Relaxed surfaces of Sr8Ga7 (P213)

Miller indices refer to the conventional cell with roughly a = 12.5 Å. A slab's termination, or an adsorbate's site, needn't be the most stable one. Unless it was free, the lattice is the bulk crystal's, which may come from another functional.

A (100) slab (28 Ga and 32 Sr atoms, net moment 1.6 μB), relaxed in RPBE with the first 34 atoms held:
60
Lattice="12.7109 0 0 0 12.7109 0 0 0 27.9501" pbc="T T F"
Ga 4.184 0.817 10.837
Ga 10.54 5.538 10.758
Ga 4.13 7.087 10.826
Ga 10.486 11.979 10.769
Sr 9.831 8.729 11.346
Sr 9.614 2.435 11.454
Ga 6.327 8.581 11.529
Sr 0.825 0.825 11.622
Ga 0.039 4.184 11.615
Sr 7.145 11.922 11.586
Ga 5.623 6.384 13.022
Ga 11.894 6.395 12.968
Ga 4.026 8.685 13.127
Sr 5.807 2.88 13.171
Sr 0.656 9.614 13.233
Sr 2.373 5.807 13.677
Sr 8.791 5.699 13.895
Sr 3.92 12.055 14.055
Sr 10.337 12.163 14.273
Sr 12.055 3.258 14.717
Ga 8.685 2.33 14.823
Sr 6.904 9.235 14.779
Ga 7.087 0.028 14.928
Ga 0.817 0.039 14.982
Sr 11.886 7.181 16.328
Ga 12.672 10.54 16.335
Ga 6.384 2.225 16.421
Sr 5.566 5.566 16.364
Sr 3.097 8.791 16.497
Sr 2.88 2.373 16.604
Ga 8.581 0.732 17.124
Ga 8.527 7.173 17.113
Ga 2.225 5.623 17.181
Ga 2.171 11.894 17.192
Sr 2.344 0.396 7.907
Sr 8.704 0.469 7.98
Sr 7.191 9.55 8.411
Ga 10.483 10.381 8.42
Sr 12.04 3.37 8.53
Ga 11.884 0.086 8.562
Ga 5.55 12.497 8.718
Ga 6.366 2.134 9.855
Sr 0.669 7.246 9.952
Ga 0.036 10.578 9.956
Sr 3.306 3.93 10.051
Sr 7.155 5.501 10.103
Sr 3.509 10.262 10.279
Sr 9.202 3.906 17.671
Sr 5.556 11.856 17.847
Sr 9.405 10.286 17.899
Sr 12.042 0.891 17.998
Ga 12.674 4.223 17.994
Ga 6.344 8.489 18.095
Ga 7.161 6.141 19.232
Ga 0.827 6.441 19.388
Sr 0.67 9.726 19.42
Sr 5.52 3.195 19.539
Ga 2.228 4.026 19.53
Sr 4.007 6.824 19.97
Sr 10.367 6.751 20.043

A (100) slab (28 Ga and 32 Sr atoms, net moment 1.5 μB), relaxed in RPBE with the first 43 atoms held:
60
Lattice="12.7109 0 0 0 12.7109 0 0 0 27.9501" pbc="T T F"
Sr 2.344 0.396 6.657
Sr 8.704 0.469 6.73
Sr 7.191 9.55 7.161
Ga 10.483 10.381 7.17
Ga 11.884 0.086 7.312
Sr 12.04 3.37 7.28
Ga 5.55 12.497 7.468
Ga 6.366 2.134 8.605
Sr 0.669 7.246 8.702
Ga 0.036 10.578 8.706
Sr 3.306 3.93 8.801
Sr 7.155 5.501 8.853
Sr 3.509 10.262 9.029
Ga 10.54 5.538 9.508
Ga 10.486 11.979 9.519
Ga 4.184 0.817 9.587
Ga 4.13 7.087 9.576
Sr 9.831 8.729 10.096
Sr 9.614 2.435 10.204
Ga 6.327 8.581 10.279
Sr 7.145 11.922 10.336
Sr 0.825 0.825 10.372
Ga 0.039 4.184 10.365
Ga 11.894 6.395 11.718
Ga 5.623 6.384 11.772
Sr 5.807 2.88 11.921
Ga 4.026 8.685 11.877
Sr 0.656 9.614 11.983
Sr 2.373 5.807 12.427
Sr 8.791 5.699 12.645
Sr 3.92 12.055 12.805
Sr 10.337 12.163 13.023
Sr 12.055 3.258 13.467
Sr 6.904 9.235 13.529
Ga 8.685 2.33 13.573
Ga 0.817 0.039 13.732
Ga 7.087 0.028 13.678
Sr 5.566 5.566 15.114
Sr 11.886 7.181 15.078
Ga 12.672 10.54 15.085
Ga 6.384 2.225 15.171
Sr 3.097 8.791 15.247
Sr 2.88 2.373 15.354
Ga 2.197 5.613 15.666
Ga 8.627 0.669 15.872
Ga 8.631 7.167 15.915
Ga 2.242 11.858 15.864
Sr 9.213 3.865 16.413
Sr 5.585 11.839 16.596
Sr 12.063 0.867 16.725
Sr 9.448 10.259 16.694
Ga 0.008 4.242 16.75
Ga 6.403 8.466 16.819
Ga 0.993 6.546 17.942
Ga 7.237 6.126 17.975
Ga 2.354 4.171 18.146
Sr 0.733 9.798 18.176
Sr 5.564 3.193 18.289
Sr 4.118 6.898 18.744
Sr 10.531 6.651 18.756

A (100) slab with H added as an adsorbate (28 Ga, 1 H and 32 Sr atoms, net moment 1.4 μB), relaxed in RPBE with the first 43 atoms held:
61
Lattice="12.7109 0 0 0 12.7109 0 0 0 27.9501" pbc="T T F"
Sr 2.344 0.396 6.657
Sr 8.704 0.469 6.73
Sr 7.191 9.55 7.161
Ga 10.483 10.381 7.17
Ga 11.884 0.086 7.312
Sr 12.04 3.37 7.28
Ga 5.55 12.497 7.468
Ga 6.366 2.134 8.605
Sr 0.669 7.246 8.702
Ga 0.036 10.578 8.706
Sr 3.306 3.93 8.801
Sr 7.155 5.501 8.853
Sr 3.509 10.262 9.029
Ga 10.54 5.538 9.508
Ga 10.486 11.979 9.519
Ga 4.184 0.817 9.587
Ga 4.13 7.087 9.576
Sr 9.831 8.729 10.096
Sr 9.614 2.435 10.204
Ga 6.327 8.581 10.279
Sr 7.145 11.922 10.336
Sr 0.825 0.825 10.372
Ga 0.039 4.184 10.365
Ga 11.894 6.395 11.718
Ga 5.623 6.384 11.772
Sr 5.807 2.88 11.921
Ga 4.026 8.685 11.877
Sr 0.656 9.614 11.983
Sr 2.373 5.807 12.427
Sr 8.791 5.699 12.645
Sr 3.92 12.055 12.805
Sr 10.337 12.163 13.023
Sr 12.055 3.258 13.467
Sr 6.904 9.235 13.529
Ga 8.685 2.33 13.573
Ga 0.817 0.039 13.732
Ga 7.087 0.028 13.678
Sr 5.566 5.566 15.114
Sr 11.886 7.181 15.078
Ga 12.672 10.54 15.085
Ga 6.384 2.225 15.171
Sr 3.097 8.791 15.247
Sr 2.88 2.373 15.354
Ga 2.228 5.643 15.709
Ga 8.632 0.679 15.883
Ga 8.608 7.176 15.889
Ga 2.225 11.847 15.912
Sr 9.229 3.907 16.432
Sr 5.595 11.844 16.585
Sr 12.073 0.897 16.657
Ga 0.031 4.218 16.684
Sr 9.472 10.246 16.77
Ga 6.421 8.488 16.852
Ga 7.211 6.13 17.978
Ga 0.87 6.458 17.995
Sr 0.534 9.699 18.148
Ga 2.318 4.133 18.171
Sr 5.557 3.202 18.281
Sr 4.048 6.869 18.697
H 10.834 9.351 18.738
Sr 10.398 6.913 18.773

A (100) slab with OH added as an adsorbate (28 Ga, 1 H, 1 O and 32 Sr atoms, net moment 1.5 μB), relaxed in RPBE with the first 43 atoms held:
62
Lattice="12.7109 0 0 0 12.7109 0 0 0 27.9501" pbc="T T F"
Sr 2.344 0.396 6.657
Sr 8.704 0.469 6.73
Sr 7.191 9.55 7.161
Ga 10.483 10.381 7.17
Ga 11.884 0.086 7.312
Sr 12.04 3.37 7.28
Ga 5.55 12.497 7.468
Ga 6.366 2.134 8.605
Sr 0.669 7.246 8.702
Ga 0.036 10.578 8.706
Sr 3.306 3.93 8.801
Sr 7.155 5.501 8.853
Sr 3.509 10.262 9.029
Ga 10.54 5.538 9.508
Ga 10.486 11.979 9.519
Ga 4.184 0.817 9.587
Ga 4.13 7.087 9.576
Sr 9.831 8.729 10.096
Sr 9.614 2.435 10.204
Ga 6.327 8.581 10.279
Sr 7.145 11.922 10.336
Sr 0.825 0.825 10.372
Ga 0.039 4.184 10.365
Ga 11.894 6.395 11.718
Ga 5.623 6.384 11.772
Sr 5.807 2.88 11.921
Ga 4.026 8.685 11.877
Sr 0.656 9.614 11.983
Sr 2.373 5.807 12.427
Sr 8.791 5.699 12.645
Sr 3.92 12.055 12.805
Sr 10.337 12.163 13.023
Sr 12.055 3.258 13.467
Sr 6.904 9.235 13.529
Ga 8.685 2.33 13.573
Ga 0.817 0.039 13.732
Ga 7.087 0.028 13.678
Sr 5.566 5.566 15.114
Sr 11.886 7.181 15.078
Ga 12.672 10.54 15.085
Ga 6.384 2.225 15.171
Sr 3.097 8.791 15.247
Sr 2.88 2.373 15.354
Ga 2.232 5.639 15.705
Ga 8.63 0.676 15.885
Ga 8.596 7.175 15.887
Ga 2.222 11.853 15.913
Sr 9.224 3.911 16.431
Sr 12.073 0.913 16.647
Sr 5.587 11.844 16.584
Ga 0.023 4.225 16.677
Ga 6.395 8.492 16.842
Sr 9.464 10.241 16.778
Ga 7.21 6.142 17.989
Ga 0.876 6.469 17.982
Ga 2.314 4.146 18.152
Sr 0.512 9.722 18.17
Sr 5.551 3.217 18.281
Sr 4.048 6.878 18.7
Sr 10.401 6.927 18.786
O 10.786 9.427 18.87
H 10.485 9.889 19.673

A (100) slab with N added as an adsorbate (28 Ga, 1 N and 32 Sr atoms, net moment 2.2 μB), relaxed in RPBE with the first 43 atoms held:
61
Lattice="12.7109 0 0 0 12.7109 0 0 0 27.9501" pbc="T T F"
Sr 2.344 0.396 6.657
Sr 8.704 0.469 6.73
Sr 7.191 9.55 7.161
Ga 10.483 10.381 7.17
Ga 11.884 0.086 7.312
Sr 12.04 3.37 7.28
Ga 5.55 12.497 7.468
Ga 6.366 2.134 8.605
Sr 0.669 7.246 8.702
Ga 0.036 10.578 8.706
Sr 3.306 3.93 8.801
Sr 7.155 5.501 8.853
Sr 3.509 10.262 9.029
Ga 10.54 5.538 9.508
Ga 10.486 11.979 9.519
Ga 4.184 0.817 9.587
Ga 4.13 7.087 9.576
Sr 9.831 8.729 10.096
Sr 9.614 2.435 10.204
Ga 6.327 8.581 10.279
Sr 7.145 11.922 10.336
Sr 0.825 0.825 10.372
Ga 0.039 4.184 10.365
Ga 11.894 6.395 11.718
Ga 5.623 6.384 11.772
Sr 5.807 2.88 11.921
Ga 4.026 8.685 11.877
Sr 0.656 9.614 11.983
Sr 2.373 5.807 12.427
Sr 8.791 5.699 12.645
Sr 3.92 12.055 12.805
Sr 10.337 12.163 13.023
Sr 12.055 3.258 13.467
Sr 6.904 9.235 13.529
Ga 8.685 2.33 13.573
Ga 0.817 0.039 13.732
Ga 7.087 0.028 13.678
Sr 5.566 5.566 15.114
Sr 11.886 7.181 15.078
Ga 12.672 10.54 15.085
Ga 6.384 2.225 15.171
Sr 3.097 8.791 15.247
Sr 2.88 2.373 15.354
Ga 2.178 5.603 15.638
Ga 2.374 11.845 15.74
Ga 8.57 0.678 15.878
Ga 8.662 7.162 15.959
Sr 9.218 3.828 16.391
Sr 5.603 11.823 16.585
Sr 12.006 0.672 16.696
Ga 0.007 4.254 16.812
Ga 6.403 8.416 16.807
Sr 9.505 10.299 16.781
N 11.793 10.981 16.862
Ga 1.074 6.657 17.869
Ga 7.276 6.098 18.006
Ga 2.368 4.236 18.139
Sr 0.749 9.96 18.141
Sr 5.577 3.18 18.297
Sr 10.651 6.391 18.733
Sr 4.165 6.918 18.784

A (100) slab (28 Ga and 32 Sr atoms, net moment 7.4 μB), relaxed in r2SCAN with the first 14 atoms held:
60
Lattice="12.4406 0 0 0 12.4406 0 0 0 27.7231" pbc="T T F"
Ga 11.666 6.219 12.868
Ga 5.514 6.29 12.936
Ga 3.938 8.503 13.034
Sr 5.662 2.844 13.095
Sr 0.602 9.389 13.151
Sr 2.344 5.662 13.595
Sr 8.62 5.618 13.803
Sr 3.821 11.838 13.92
Sr 10.097 11.883 14.128
Sr 11.838 3.169 14.572
Sr 6.778 9.064 14.628
Ga 8.503 2.283 14.689
Ga 6.926 0.07 14.787
Ga 0.774 12.439 14.855
Sr 8.374 0.571 7.891
Sr 2.086 0.212 7.976
Sr 6.97 9.393 8.356
Sr 11.646 3.408 8.473
Ga 10.126 10.383 8.576
Ga 11.438 0.242 8.84
Ga 5.352 12.199 8.759
Ga 6.171 2.029 9.918
Sr 0.671 7.084 9.896
Ga 0.001 10.398 9.909
Sr 3.182 3.807 9.978
Sr 6.991 5.322 10.074
Sr 3.428 9.992 10.254
Ga 4.035 0.768 10.755
Ga 10.254 5.339 10.833
Ga 3.994 6.856 10.836
Ga 10.331 11.669 10.998
Sr 9.623 8.507 11.19
Sr 9.388 2.286 11.379
Ga 6.19 8.349 11.402
Ga 0.056 4.149 11.478
Sr 7.017 11.607 11.544
Sr 0.808 0.862 11.61
Sr 11.633 7.083 16.113
Sr 5.424 5.386 16.179
Ga 12.385 10.369 16.245
Ga 6.25 2.128 16.321
Sr 3.052 8.506 16.344
Sr 2.817 2.287 16.533
Ga 2.109 5.449 16.725
Ga 8.447 0.636 16.887
Ga 2.186 11.559 16.891
Ga 8.405 6.988 16.968
Sr 9.012 3.772 17.469
Sr 5.449 11.542 17.649
Sr 9.259 10.027 17.745
Sr 11.77 0.864 17.827
Ga -0.001 4.178 17.814
Ga 6.269 8.249 17.805
Ga 1.003 6.463 18.884
Ga 7.089 5.979 18.965
Ga 2.315 4.163 19.147
Sr 0.795 9.628 19.25
Sr 5.47 3.173 19.367
Sr 10.355 6.433 19.747
Sr 4.066 6.791 19.832

A (110) slab (56 Ga and 64 Sr atoms, net moment 17.8 μB), relaxed in r2SCAN:
120
Lattice="12.4406 0 0 0 17.5937 0 0 0 33.7625" pbc="T T F"
Sr 3.659 5.837 7.803
Sr 10.065 5.908 8.014
Sr 9.388 10.014 7.998
Ga 12.356 3.595 8.441
Ga 6.826 6.042 8.787
Ga 0.739 5.884 9.016
Sr 9.355 2.187 9.084
Ga 12.125 11.127 9.39
Sr 6.817 13.083 9.38
Sr 5.684 9.123 9.563
Ga 2.17 3.734 9.749
Ga 10.08 12.545 9.762
Sr 0.666 0.857 9.952
Sr 0.726 14.173 10.174
Sr 5.45 3.321 10.286
Ga 8.499 7.622 10.273
Ga 8.386 4.913 10.73
Sr 11.854 8.322 10.726
Sr 6.874 17.079 10.846
Ga 3.964 13.593 10.883
Ga 6.326 6.452 11.379
Ga 10.223 0.082 11.451
Sr 11.627 4.409 11.536
Sr 2.89 6.443 11.557
Sr 2.358 10.824 11.65
Ga 11.635 11.813 11.868
Sr 8.617 10.606 12.022
Ga 5.509 11.679 11.975
Sr 9.598 14.535 12.235
Ga 6.147 14.258 12.356
Sr 3.374 16.3 12.585
Ga 12.425 16.547 12.552
Sr 2.443 2.619 13.015
Ga 5.462 1.457 13.134
Ga 11.803 1.5 13.136
Sr 8.573 2.387 13.069
Sr 9.074 6.766 13.424
Ga 0.087 6.786 13.64
Sr 5.447 8.8 13.614
Ga 3.955 13.19 13.555
Ga 10.325 17.113 14.113
Sr 5.651 4.87 14.155
Ga 2.205 8.274 14.21
Sr 0.618 13.752 14.166
Ga 2.312 5.593 14.693
Sr 11.667 9.943 14.671
Sr 7.024 16.483 14.72
Sr 6.825 12.448 15.043
Ga 4.128 0.536 15.217
Ga 8.367 9.351 15.256
Sr 11.926 4.075 15.451
Ga 6.24 2.034 15.598
Sr 0.843 17.587 15.809
Sr 3.071 10.95 15.886
Ga 0.741 7.252 16.176
Ga 7.03 7.297 16.195
Sr 3.85 14.899 16.481
Ga 6.248 9.733 16.749
Sr 10.134 14.786 16.675
Sr 9.447 1.265 16.781
Sr 3.226 3.133 16.981
Ga 0.028 12.259 17.014
Sr 3.913 7.206 17.088
Sr 10.07 7.093 17.281
Ga 0.809 14.695 17.568
Ga 6.961 14.74 17.586
Sr 9.291 11.042 17.876
Sr 7.063 4.405 17.953
Ga 0.02 2.365 18.165
Sr 5.706 0.323 18.312
Ga 10.348 3.862 18.546
Ga 2.147 12.641 18.507
Sr 0.604 9.544 18.719
Sr 0.804 5.509 19.043
Sr 5.447 12.049 19.092
Ga 8.532 16.399 19.07
Ga 4.105 4.88 19.649
Sr 6.838 8.241 19.596
Ga 8.425 13.718 19.552
Sr 11.872 17.122 19.607
Sr 11.667 13.192 20.148
Ga 6.308 15.206 20.123
Ga 10.175 8.802 20.207
Sr 2.854 15.226 20.338
Ga 5.583 2.898 20.626
Ga 11.682 2.941 20.629
Sr 8.663 1.779 20.747
Sr 2.353 2.012 20.694
Ga 6.205 5.445 21.21
Sr 9.594 5.692 21.178
Ga 12.367 7.734 21.407
Sr 3.377 7.457 21.527
Sr 2.397 11.387 21.741
Ga 11.729 10.313 21.788
Ga 5.414 10.18 21.894
Sr 8.578 11.169 22.113
Sr 9.111 15.549 22.205
Sr 5.407 17.583 22.227
Ga 4.003 4.316 22.311
Ga 0.105 15.54 22.383
Sr 0.654 4.913 22.916
Ga 10.184 8.399 22.88
Sr 5.633 13.67 23.036
Ga 2.166 17.079 23.033
Sr 11.671 1.078 23.477
Ga 2.279 14.37 23.49
Sr 6.946 7.82 23.588
Sr 6.886 3.541 23.81
Ga 8.39 0.665 24.014
Ga 3.859 9.447 24
Sr 11.904 12.869 24.2
Sr 0.597 8.909 24.382
Ga 5.905 10.865 24.373
Sr 3.135 2.211 24.678
Ga 6.959 16.108 24.746
Ga 0.606 15.95 24.975
Ga 6.136 0.804 25.321
Sr 3.844 16.084 25.749
Sr 3.168 11.978 25.764
Sr 9.879 16.155 25.959

A (201) slab (56 Ga and 64 Sr atoms, net moment 15.2 μB), relaxed in r2SCAN with the first 44 atoms held:
120
Lattice="12.4406 0 0 0 27.8181 0 0 0 26.0854" pbc="T T F"
Sr 11.838 1.126 10.923
Sr 11.883 15.196 11.065
Sr 9.272 22.621 11.118
Sr 2.344 3.793 11.164
Sr 8.62 3.66 11.33
Ga 10.256 10.527 11.273
Ga 2.116 24.344 11.304
Sr 3.876 18.7 11.663
Ga 3.938 6.584 11.932
Ga 6.219 13.366 11.906
Sr 10.041 18.647 11.869
Ga 8.405 25.699 11.905
Sr 6.999 10.083 12
Ga 4.104 11.82 11.997
Sr 5.425 23.969 12.008
Ga 6.29 27.306 11.997
Sr 2.844 27.382 12.201
Sr 0.602 7.325 12.433
Sr 0.558 21.445 12.477
Sr 0.795 11.483 12.719
Sr 11.662 25.384 12.696
Sr 3.169 14.814 12.822
Sr 9.389 13.004 13.264
Sr 5.442 2.434 13.389
Sr 7.016 16.335 13.366
Sr 6.778 6.373 13.609
Sr 6.823 20.493 13.652
Sr 9.064 0.436 13.885
Ga 0.07 0.512 14.088
Sr 11.645 3.849 14.078
Ga 10.324 15.998 14.089
Sr 0.778 17.735 14.086
Ga 2.185 2.119 14.18
Sr 3.821 9.171 14.217
Ga 12.439 14.452 14.18
Ga 10.158 21.234 14.153
Sr 10.097 9.118 14.423
Ga 8.337 3.474 14.781
Ga 4.035 17.291 14.812
Sr 2.399 24.158 14.756
Sr 8.564 24.025 14.922
Sr 3.051 5.197 14.968
Sr 5.662 12.622 15.02
Sr 5.618 26.692 15.162
Sr 9.462 1.856 7.718
Sr 5.304 19.077 7.893
Sr 6.846 5.256 8.037
Sr 6.91 23.135 8.112
Sr 7.01 9.599 8.181
Sr 9.228 17.238 8.239
Sr 0.622 6.629 8.45
Sr 11.698 20.49 8.522
Ga 10.11 4.827 8.609
Ga 10.282 10.198 8.561
Ga 0.044 17.323 8.649
Ga 2.162 18.828 8.687
Ga 12.163 3.388 8.804
Sr 3.704 25.822 8.763
Sr 10.138 25.741 8.892
Sr 2.192 13.176 9.073
Ga 8.347 20.208 9.115
Ga 3.891 6.116 9.284
Sr 8.656 12.865 9.35
Sr 2.951 21.88 9.369
Sr 5.707 1.554 9.478
Sr 5.522 15.499 9.574
Ga 5.375 12.071 9.717
Ga 6.895 26.114 9.675
Ga 11.76 12.089 9.808
Ga 2.254 16.449 9.904
Ga 12.438 23.519 9.932
Ga 12.408 9.501 10.001
Ga 0.696 26.001 9.972
Sr 3.337 9.289 10.052
Sr 9.58 7.516 10.307
Ga 6.224 21.029 10.445
Ga 6.115 7.266 10.455
Ga 8.517 0.267 10.605
Ga 7.014 18.499 10.621
Ga 5.503 4.671 10.896
Ga 11.604 4.805 10.894
Ga 0.751 18.569 10.964
Ga 6.972 9.249 15.121
Ga 5.384 23.013 15.191
Ga 11.723 23.147 15.189
Ga 0.794 9.319 15.464
Ga 2.297 27.551 15.48
Ga 0.004 6.789 15.641
Ga 12.335 20.552 15.63
Sr 3.359 20.302 15.778
Sr 9.557 18.529 16.033
Ga 6.916 1.817 16.114
Ga 6.188 18.317 16.085
Ga 6.217 4.299 16.153
Ga 8.474 11.369 16.182
Ga 5.54 15.729 16.277
Ga 0.675 1.704 16.411
Ga 11.595 15.747 16.368
Sr 11.742 12.319 16.512
Sr 11.927 26.264 16.607
Sr 9.171 5.938 16.717
Sr 2.435 14.953 16.735
Ga 10.112 21.703 16.801
Ga 2.127 7.61 16.971
Sr 8.412 14.642 17.012
Sr 3.918 2.077 17.193
Sr 9.924 1.997 17.323
Ga 5.943 24.43 17.282
Ga 8.382 8.99 17.399
Ga 6.264 10.495 17.436
Ga 4.062 17.62 17.525
Ga 3.89 22.991 17.476
Sr 5.477 7.328 17.563
Sr 6.843 21.189 17.635
Sr 3.007 10.58 17.846
Sr 0.79 18.219 17.904
Sr 0.689 4.683 17.974
Sr 0.625 22.562 18.048
Sr 11.524 8.741 18.193
Sr 3.241 25.962 18.367

A (111) slab (56 Ga and 64 Sr atoms, net moment 14.1 μB), relaxed in r2SCAN with the first 46 atoms held:
120
Lattice="17.5937 0 0 8.7968 15.2366 0 0 0 28.9741" pbc="T T F"
Ga 8.797 5.079 11.848
Sr 6.392 2.847 12.244
Sr 11.932 4.112 12.244
Sr 8.067 8.278 12.244
Sr 18.055 6.812 12.306
Sr 14.466 11.431 12.306
Sr 20.26 12.23 12.306
Sr 9.897 0.635 12.659
Sr 4.398 6.347 12.659
Sr 12.095 8.254 12.659
Sr 13.926 0.252 12.82
Sr 2.052 3.051 12.82
Sr 10.413 11.934 12.82
Ga 14.693 6.123 12.984
Ga 22.539 9.663 12.984
Ga 15.55 14.688 12.984
Ga 17.047 1.411 13.879
Ga 25.442 14.058 13.879
Ga 10.292 15.004 13.879
Ga 9.247 3.612 14.092
Ga 7.301 5.423 14.092
Ga 9.843 6.202 14.092
Sr 15.601 8.599 14.883
Sr 19.94 9.211 14.883
Sr 17.24 12.663 14.883
Ga 19.638 5.74 14.988
Ga 12.745 10.596 14.988
Ga 20.398 14.137 14.988
Sr 16.469 4.429 15.342
Sr 23.117 12.048 15.342
Sr 13.195 13.996 15.342
Sr 7.526 1.362 15.772
Sr 12.651 5.837 15.772
Sr 6.213 8.038 15.772
Sr 11.579 2.014 16.075
Sr 4.752 4.202 16.075
Sr 10.06 9.021 16.075
Sr 15.318 0.686 16.525
Sr 1.732 1.628 16.525
Sr 9.341 12.923 16.525
Ga 18.142 7.123 16.695
Ga 14.691 11.2 16.695
Ga 19.948 12.15 16.695
Ga 20.822 6.943 17.119
Ga 13.195 8.97 17.119
Ga 18.764 14.561 17.119
Sr 17.361 2.454 7.688
Sr 24.382 13.808 7.688
Sr 11.039 14.211 7.688
Ga 12.813 0.348 7.822
Ga 2.692 3.966 7.822
Ga 10.886 10.923 7.822
Sr 5.257 2.007 8.227
Sr 13.227 3.549 8.227
Sr 7.907 9.68 8.227
Sr 16.444 6.371 8.651
Sr 21.448 11.056 8.651
Sr 14.889 13.046 8.651
Sr 20.437 6.974 8.908
Sr 13.415 9.287 8.908
Sr 18.929 14.212 8.908
Sr 9.337 2.765 9.373
Sr 6.523 5.768 9.373
Sr 10.531 6.704 9.373
Ga 14.697 0.991 9.619
Ga 2.307 2.013 9.619
Ga 9.387 12.232 9.619
Ga 18.726 4.409 10.011
Ga 12.049 12.051 10.011
Ga 22.006 14.013 10.011
Ga 12.14 1.273 10.315
Ga 3.829 4.087 10.315
Ga 10.421 9.877 10.315
Sr 17.594 10.158 10.32
Ga 7.318 0.259 10.467
Ga 13.711 6.208 10.467
Ga 5.362 8.77 10.467
Sr 0 0 10.9
Sr 15.816 3.483 11.406
Ga 15.222 8.158 11.42
Ga 20.512 9.104 11.42
Sr 24.262 11.956 11.406
Ga 17.048 13.212 11.42
Sr 12.702 15.034 11.406
Sr 8.797 5.079 17.044
Ga 19.194 4.82 17.49
Ga 12.171 11.44 17.49
Ga 21.416 14.213 17.49
Ga 4.891 1.169 17.613
Ga 14.135 3.651 17.613
Ga 7.364 10.416 17.613
Sr 17.594 10.158 17.825
Ga 6.491 3.167 18.539
Ga 11.605 4.038 18.539
Ga 8.294 8.031 18.539
Ga 0 0 18.588
Sr 15.437 6.91 18.606
Sr 21.484 9.914 18.606
Sr 15.86 13.649 18.606
Sr 16.805 3.298 19.573
Sr 23.929 12.905 19.573
Sr 12.047 14.271 19.573
Sr 9.244 1.957 19.661
Sr 5.87 6.253 19.661
Sr 11.277 7.027 19.661
Ga 6.107 1.084 19.882
Sr 13.248 1.362 19.913
Sr 3.352 3.083 19.913
Ga 13.602 4.747 19.882
Ga 6.682 9.406 19.882
Sr 9.791 10.792 19.913
Sr 19.279 6.95 20.075
Sr 13.973 10.303 20.075
Sr 19.53 13.221 20.075
Ga 16.823 8.916 20.769
Ga 19.055 10.111 20.769
Ga 16.903 11.446 20.769
Ga 16.165 0.432 20.871
Ga 1.089 1.021 20.871
Ga 9.137 13.783 20.871
